Relaxed structures from a DFT study of WCp2 adsorbed on W(110)

They can include metastable forms and reference structures, such as a clean host or a free molecule. Learned potentials proposed many of the starting structures, and made any amorphous part.

A slab (C10H10W101), relaxed in rev-vdW-DF2 with the first 50 atoms held:
121
Lattice="13.7347 0 0 -4.5782 12.9492 0 0 0 25" pbc="T T F"
W 0 0 6
W 2.747 0 6
W 5.494 0 6
W 8.241 0 6
W 10.988 0 6
W -0.916 2.59 6
W 1.831 2.59 6
W 4.578 2.59 6
W 7.325 2.59 6
W 10.072 2.59 6
W -1.831 5.18 6
W 0.916 5.18 6
W 3.663 5.18 6
W 6.41 5.18 6
W 9.156 5.18 6
W -2.747 7.769 6
W 0 7.769 6
W 2.747 7.769 6
W 5.494 7.769 6
W 8.241 7.769 6
W -3.663 10.359 6
W -0.916 10.359 6
W 1.831 10.359 6
W 4.578 10.359 6
W 7.325 10.359 6
W 0.916 1.295 8.243
W 3.663 1.295 8.243
W 6.41 1.295 8.243
W 9.157 1.295 8.243
W 11.903 1.295 8.243
W 0 3.885 8.243
W 2.747 3.885 8.243
W 5.494 3.885 8.243
W 8.241 3.885 8.243
W 10.988 3.885 8.243
W -0.916 6.475 8.243
W 1.831 6.475 8.243
W 4.578 6.475 8.243
W 7.325 6.475 8.243
W 10.072 6.475 8.243
W -1.831 9.064 8.243
W 0.916 9.064 8.243
W 3.663 9.064 8.243
W 6.409 9.064 8.243
W 9.157 9.064 8.243
W -2.747 11.654 8.243
W 0 11.654 8.243
W 2.747 11.654 8.243
W 5.494 11.654 8.243
W 8.241 11.654 8.243
W 5.47 0.001 10.491
W 8.225 0.005 10.496
W 10.983 0 10.482
W -0.903 2.585 10.495
W 1.841 2.582 10.502
W 4.582 2.595 10.513
W 7.329 2.607 10.464
W 10.077 2.587 10.483
W -1.818 5.17 10.492
W 0.923 5.172 10.497
W 3.679 5.201 10.46
W 6.41 5.185 10.49
W 9.162 5.182 10.489
W -2.747 7.765 10.49
W 0.001 7.77 10.485
W 2.743 7.776 10.488
W 5.496 7.778 10.492
W 8.241 7.768 10.496
W -0.918 10.345 10.472
W 1.827 10.367 10.49
W 4.572 10.365 10.49
W 7.318 10.354 10.492
W 10.07 10.351 10.489
W -1.84 12.939 10.487
W 9.141 12.931 10.458
W 9.174 1.305 12.649
W 11.879 1.274 12.646
W 8.271 3.905 12.622
W 11.01 3.878 12.643
W -0.904 6.47 12.644
W 1.835 6.515 12.645
W 4.58 6.488 12.638
W -1.828 9.052 12.645
W 0.909 9.079 12.648
W -2.787 11.617 12.622
W 8.221 11.645 12.638
W 0.868 1.23 12.695
W 6.473 1.346 12.724
W 5.501 3.908 12.668
W 2.773 3.962 12.683
W 7.331 6.486 12.66
W 10.088 6.473 12.664
W 9.15 9.044 12.667
W 3.655 9.089 12.662
W 6.404 9.067 12.67
W 0 11.665 12.685
W 2.74 11.656 12.679
W 5.473 11.655 12.659
W 3.615 1.278 12.808
W 0.044 3.856 12.759
C 1.369 12.729 14.587
C -0.158 12.838 14.636
C 5.406 2.074 14.749
W 1.996 2.485 14.664
C 6.5 1.126 14.881
C 4.09 1.355 14.942
H -0.589 4.331 14.852
H 5.5 3.1 15.139
H 1.862 11.886 15.102
H -0.726 12.128 15.252
C 0.206 3.765 15.4
H 7.395 1.275 15.485
H 12.95 1.776 15.766
H 1.752 5.358 15.774
H 3.66 1.473 15.963
C 0.036 2.457 15.975
C 1.381 4.359 15.981
C 1.122 2.236 16.863
C 1.948 3.408 16.866
H 1.297 1.327 17.436
H 2.86 3.544 17.444

A slab (C10H10W101), relaxed in rev-vdW-DF2 with the first 50 atoms held:
121
Lattice="13.7347 0 0 -4.5782 12.9492 0 0 0 25" pbc="T T F"
W 0 0 6
W 2.747 0 6
W 5.494 0 6
W 8.241 0 6
W 10.988 0 6
W -0.916 2.59 6
W 1.831 2.59 6
W 4.578 2.59 6
W 7.325 2.59 6
W 10.072 2.59 6
W -1.831 5.18 6
W 0.916 5.18 6
W 3.663 5.18 6
W 6.41 5.18 6
W 9.156 5.18 6
W -2.747 7.769 6
W 0 7.769 6
W 2.747 7.769 6
W 5.494 7.769 6
W 8.241 7.769 6
W -3.663 10.359 6
W -0.916 10.359 6
W 1.831 10.359 6
W 4.578 10.359 6
W 7.325 10.359 6
W 0.916 1.295 8.243
W 3.663 1.295 8.243
W 6.41 1.295 8.243
W 9.157 1.295 8.243
W 11.903 1.295 8.243
W 0 3.885 8.243
W 2.747 3.885 8.243
W 5.494 3.885 8.243
W 8.241 3.885 8.243
W 10.988 3.885 8.243
W -0.916 6.475 8.243
W 1.831 6.475 8.243
W 4.578 6.475 8.243
W 7.325 6.475 8.243
W 10.072 6.475 8.243
W -1.831 9.064 8.243
W 0.916 9.064 8.243
W 3.663 9.064 8.243
W 6.409 9.064 8.243
W 9.157 9.064 8.243
W -2.747 11.654 8.243
W 0 11.654 8.243
W 2.747 11.654 8.243
W 5.494 11.654 8.243
W 8.241 11.654 8.243
W 5.508 -0.001 10.47
W 8.245 0.014 10.487
W -0.909 2.586 10.488
W 1.83 2.59 10.482
W 4.588 2.585 10.499
W 7.336 2.601 10.471
W 10.081 2.585 10.49
W -1.826 5.169 10.487
W 0.919 5.179 10.486
W 3.658 5.181 10.483
W 6.405 5.185 10.487
W 9.153 5.173 10.492
W 10.977 7.742 10.455
W 0.002 7.768 10.49
W 2.742 7.773 10.489
W 5.489 7.774 10.487
W 8.233 7.772 10.49
W 10.069 10.35 10.484
W -0.93 10.363 10.492
W 1.817 10.365 10.5
W 4.56 10.366 10.496
W 7.318 10.361 10.48
W -4.566 12.944 10.493
W -1.816 12.946 10.503
W 6.417 12.945 10.48
W 9.202 1.304 12.627
W 2.752 3.9 12.65
W 5.494 3.921 12.64
W 8.25 3.892 12.637
W 10.083 6.476 12.632
W 9.132 9.066 12.632
W 5.514 11.65 12.647
W 0.911 1.303 12.663
W 3.623 1.339 12.662
W 6.42 1.311 12.729
W 11.915 1.291 12.657
W 0.005 3.875 12.66
W 10.997 3.886 12.658
W -0.91 6.441 12.655
W 1.827 6.476 12.66
W 4.574 6.481 12.657
W 7.327 6.479 12.658
W -1.841 9.015 12.667
W 0.876 9.046 12.685
W 3.644 9.047 12.652
W 6.396 9.057 12.657
W 0.012 11.658 12.727
W 8.232 11.652 12.655
W -2.771 11.648 12.776
W 2.798 11.653 12.751
C 4.927 0.579 14.546
W -1.333 10.53 14.71
C 7.198 0.144 14.87
H 4.004 1.104 14.896
C 6.216 1.219 14.878
C 1.953 11.793 14.851
C 0.461 12.042 14.889
H 8.207 0.286 15.262
H 9.882 8.704 15.316
H 2.359 10.947 15.412
H 6.322 2.124 15.477
C -3.083 9.287 15.82
H 0.059 11.876 15.912
H 9.72 11.323 15.988
H -1.481 7.758 16.153
C -3.17 10.666 16.175
C -1.843 8.773 16.293
C -1.986 10.992 16.908
C -1.167 9.82 16.976
H -1.764 11.96 17.352
H -0.192 9.741 17.451

A slab (C10H10W101), relaxed in rev-vdW-DF2 with the first 50 atoms held:
121
Lattice="13.7347 0 0 -4.5782 12.9492 0 0 0 25" pbc="T T F"
W 0 0 6
W 2.747 0 6
W 5.494 0 6
W 8.241 0 6
W 10.988 0 6
W -0.916 2.59 6
W 1.831 2.59 6
W 4.578 2.59 6
W 7.325 2.59 6
W 10.072 2.59 6
W -1.831 5.18 6
W 0.916 5.18 6
W 3.663 5.18 6
W 6.41 5.18 6
W 9.156 5.18 6
W -2.747 7.769 6
W 0 7.769 6
W 2.747 7.769 6
W 5.494 7.769 6
W 8.241 7.769 6
W -3.663 10.359 6
W -0.916 10.359 6
W 1.831 10.359 6
W 4.578 10.359 6
W 7.325 10.359 6
W 0.916 1.295 8.243
W 3.663 1.295 8.243
W 6.41 1.295 8.243
W 9.157 1.295 8.243
W 11.903 1.295 8.243
W 0 3.885 8.243
W 2.747 3.885 8.243
W 5.494 3.885 8.243
W 8.241 3.885 8.243
W 10.988 3.885 8.243
W -0.916 6.475 8.243
W 1.831 6.475 8.243
W 4.578 6.475 8.243
W 7.325 6.475 8.243
W 10.072 6.475 8.243
W -1.831 9.064 8.243
W 0.916 9.064 8.243
W 3.663 9.064 8.243
W 6.409 9.064 8.243
W 9.157 9.064 8.243
W -2.747 11.654 8.243
W 0 11.654 8.243
W 2.747 11.654 8.243
W 5.494 11.654 8.243
W 8.241 11.654 8.243
W 2.749 -0.001 10.481
W 5.503 0.004 10.49
W 1.819 2.599 10.491
W 4.582 2.586 10.482
W 7.322 2.585 10.488
W 10.066 2.57 10.462
W 12.799 2.585 10.482
W 9.154 5.145 10.462
W -1.824 5.173 10.515
W 0.902 5.203 10.488
W 3.664 5.176 10.483
W 6.407 5.183 10.483
W -2.746 7.765 10.496
W -0.004 7.781 10.49
W 2.748 7.764 10.497
W 5.494 7.769 10.489
W 8.248 7.766 10.492
W -3.654 10.353 10.491
W -0.897 10.378 10.456
W 1.843 10.357 10.492
W 4.584 10.357 10.49
W 7.338 10.351 10.492
W -4.572 12.945 10.483
W 3.667 12.943 10.493
W 6.419 12.945 10.495
W 0.952 1.274 12.643
W 9.161 1.296 12.636
W 11.927 1.285 12.646
W 2.796 3.866 12.639
W 8.231 3.879 12.63
W 1.851 6.456 12.643
W 7.287 6.455 12.642
W 6.407 9.059 12.639
W -2.731 11.683 12.644
W 0.016 11.661 12.631
W 8.26 11.651 12.638
W 3.687 1.296 12.663
W 6.414 1.288 12.664
W 0.062 3.85 12.749
W 5.5 3.868 12.665
W 10.988 3.894 12.738
W 9.996 6.426 12.666
W 4.568 6.466 12.658
W -1.776 9.135 12.667
W 0.945 9.07 12.652
W 3.679 9.068 12.664
W 5.509 11.646 12.655
W 2.763 11.653 12.665
W -0.963 6.485 12.819
W 9.197 9.04 12.773
W -2.678 7.77 14.637
C -0.051 5.34 14.654
C 12.292 3.422 14.754
H 8.483 9.592 14.776
C -0.032 3.87 14.868
C 11.394 4.587 14.861
C -1.474 5.836 14.982
H 0.788 5.896 15.099
H 12.024 2.445 15.174
C 9.287 9.032 15.333
H 10.502 4.518 15.491
H 0.659 3.405 15.573
H -2.896 10.635 15.679
H 8.266 7.074 15.789
C -3.27 9.64 15.905
H -1.389 6.233 16.017
C 9.092 7.754 15.976
C -2.726 8.716 16.841
C 10.161 7.568 16.886
H -1.812 8.858 17.415
H 10.328 6.679 17.491

A slab (W100), relaxed in rev-vdW-DF2 with the first 50 atoms held:
100
Lattice="13.7347 0 0 -4.5782 12.9492 0 0 0 20" pbc="T T F"
W 0 0 6
W 2.747 0 6
W 5.494 0 6
W 8.241 0 6
W 10.988 0 6
W -0.916 2.59 6
W 1.831 2.59 6
W 4.578 2.59 6
W 7.325 2.59 6
W 10.072 2.59 6
W -1.831 5.18 6
W 0.916 5.18 6
W 3.663 5.18 6
W 6.41 5.18 6
W 9.156 5.18 6
W -2.747 7.769 6
W 0 7.769 6
W 2.747 7.769 6
W 5.494 7.769 6
W 8.241 7.769 6
W -3.663 10.359 6
W -0.916 10.359 6
W 1.831 10.359 6
W 4.578 10.359 6
W 7.325 10.359 6
W 0.916 1.295 8.243
W 3.663 1.295 8.243
W 6.41 1.295 8.243
W 9.157 1.295 8.243
W 11.903 1.295 8.243
W 0 3.885 8.243
W 2.747 3.885 8.243
W 5.494 3.885 8.243
W 8.241 3.885 8.243
W 10.988 3.885 8.243
W -0.916 6.475 8.243
W 1.831 6.475 8.243
W 4.578 6.475 8.243
W 7.325 6.475 8.243
W 10.072 6.475 8.243
W -1.831 9.064 8.243
W 0.916 9.064 8.243
W 3.663 9.064 8.243
W 6.409 9.064 8.243
W 9.157 9.064 8.243
W -2.747 11.654 8.243
W 0 11.654 8.243
W 2.747 11.654 8.243
W 5.494 11.654 8.243
W 8.241 11.654 8.243
W 0 0 10.489
W 2.747 0 10.489
W 5.494 0 10.489
W 8.241 0 10.489
W 10.988 0 10.489
W -0.915 2.59 10.489
W 1.831 2.59 10.489
W 4.578 2.59 10.489
W 7.325 2.59 10.489
W 10.072 2.59 10.489
W -1.831 5.18 10.489
W 0.916 5.18 10.489
W 3.663 5.18 10.489
W 6.409 5.179 10.489
W 9.156 5.18 10.489
W -2.747 7.769 10.489
W 0 7.77 10.489
W 2.747 7.769 10.489
W 5.494 7.769 10.489
W 8.241 7.769 10.489
W -3.663 10.359 10.489
W -0.916 10.359 10.489
W 1.831 10.359 10.489
W 4.578 10.359 10.489
W 7.325 10.359 10.489
W 0.916 1.295 12.653
W 3.663 1.295 12.653
W 6.41 1.294 12.653
W 9.157 1.295 12.653
W 11.903 1.295 12.653
W 0 3.885 12.653
W 2.747 3.885 12.653
W 5.494 3.885 12.653
W 8.241 3.884 12.653
W 10.988 3.885 12.653
W -0.916 6.475 12.653
W 1.831 6.475 12.653
W 4.578 6.475 12.653
W 7.325 6.475 12.653
W 10.072 6.474 12.653
W -1.831 9.064 12.653
W 0.916 9.064 12.653
W 3.663 9.064 12.653
W 6.409 9.064 12.653
W 9.156 9.065 12.653
W -2.747 11.654 12.653
W 0 11.654 12.653
W 2.747 11.654 12.653
W 5.494 11.654 12.653
W 8.241 11.654 12.653
